Relaxed structures: CuSn with Au on 5 of 10 Cu sites and Zn on 3 of 10 Sn sites

The cell and atoms relaxed within their starting symmetry. The learned potential PET-MAD chose the sites of any additives.

The crystal (Au5Cu5Sn7Zn3), relaxed in r2SCAN:
20
Lattice="6.7202 -0.0565 0.1333 -0.0604 7.0233 0.0713 0.1306 -3.4291 8.1451" pbc="T T T"
Cu 3.328 3.545 0.138
Au 6.567 6.758 0.312
Zn 1.185 4.623 0.924
Zn 4.121 5.835 0.953
Cu 2.016 -0.151 1.692
Au 5.47 3.615 1.68
Sn 2.913 2.417 2.452
Sn 6.536 1.119 2.641
Au 3.987 0.009 3.33
Cu 0.702 3.642 3.279
Zn 1.614 -1.077 4.039
Sn 5.187 4.705 4.252
Cu 6.147 0.012 4.992
Au 2.711 3.668 4.964
Sn 0.32 2.429 5.721
Sn 3.85 1.173 5.889
Au 1.443 -0.01 6.571
Cu 4.743 3.51 6.714
Sn 5.72 -1.149 7.405
Sn 2.543 -2.383 7.504
